Relaxed structures from a DFT study of Pd on Ni's site in NiSi2 (Fm-3m)

They can include metastable forms and reference structures, such as a clean host or a free molecule. Learned potentials proposed many of the starting structures, and made any amorphous part.

A periodic cell (Ni31PdSi64), relaxed in PBEsol:
96
Lattice="0 0 10.7796 10.7796 0 0 0 10.7796 0" pbc="T T T"
Pd 5.391 0 0
Ni 2.672 2.717 0
Ni 8.11 2.717 0
Ni 0.002 5.388 0
Ni 5.391 5.389 0
Ni 2.672 8.059 0
Ni 8.11 8.059 0
Ni 0.001 10.778 0
Si 1.342 1.349 1.351
Si 9.441 1.349 1.351
Si 3.981 1.409 1.41
Si 6.801 1.409 1.41
Si 4.04 4.049 1.351
Si 6.742 4.049 1.351
Si 1.338 4.052 1.352
Si 9.445 4.052 1.352
Si 1.338 6.724 1.353
Si 4.04 6.728 1.351
Si 6.742 6.728 1.351
Si 9.445 6.724 1.352
Si 1.342 9.428 1.351
Si 3.982 9.368 1.41
Si 6.801 9.369 1.409
Si 9.441 9.428 1.351
Ni 0.001 2.696 2.698
Ni 5.391 2.719 2.719
Ni 2.693 5.388 2.698
Ni 8.09 5.388 2.698
Ni 0.001 8.081 2.697
Ni 5.391 8.059 2.719
Ni 2.673 10.778 2.719
Ni 8.11 10.778 2.719
Si 4.041 1.35 4.049
Si 6.742 1.35 4.049
Si 1.347 4.043 4.045
Si 9.436 4.043 4.045
Si 1.347 6.734 4.044
Si 9.436 6.734 4.044
Si 4.041 9.427 4.05
Si 6.742 9.427 4.05
Si 1.338 1.351 4.054
Si 9.445 1.35 4.054
Si 4.039 4.052 4.054
Si 6.744 4.052 4.054
Si 4.04 6.724 4.054
Si 6.744 6.725 4.053
Si 1.338 9.426 4.054
Si 9.445 9.426 4.054
Ni 5.391 -0.001 5.39
Ni 2.693 2.696 5.39
Ni 8.089 2.696 5.39
Ni 0.001 5.389 5.39
Ni 5.392 5.388 5.39
Ni 2.694 8.08 5.39
Ni 8.089 8.08 5.39
Ni 0.002 10.778 5.39
Si 4.04 1.349 6.73
Si 6.742 1.349 6.73
Si 1.338 1.351 6.726
Si 9.445 1.35 6.726
Si 1.347 4.043 6.735
Si 9.436 4.043 6.735
Si 4.039 4.052 6.726
Si 6.744 4.052 6.726
Si 1.347 6.734 6.735
Si 4.04 6.724 6.726
Si 6.744 6.725 6.726
Si 9.436 6.734 6.735
Si 1.338 9.426 6.726
Si 4.04 9.428 6.73
Si 6.742 9.428 6.73
Si 9.445 9.426 6.726
Ni 0.001 2.697 8.081
Ni 5.391 2.718 8.061
Ni 2.694 5.388 8.082
Ni 8.089 5.388 8.082
Ni 0.002 8.08 8.082
Ni 5.391 8.06 8.061
Ni 2.672 10.778 8.061
Ni 8.111 10.778 8.061
Si 1.341 1.349 9.429
Si 9.441 1.35 9.429
Si 3.981 1.409 9.369
Si 6.801 1.408 9.37
Si 4.04 4.048 9.429
Si 6.742 4.048 9.429
Si 1.338 4.052 9.427
Si 9.445 4.052 9.428
Si 1.338 6.724 9.427
Si 4.041 6.729 9.429
Si 6.742 6.729 9.428
Si 9.445 6.724 9.428
Si 1.342 9.427 9.429
Si 3.982 9.368 9.37
Si 6.801 9.369 9.37
Si 9.441 9.427 9.429
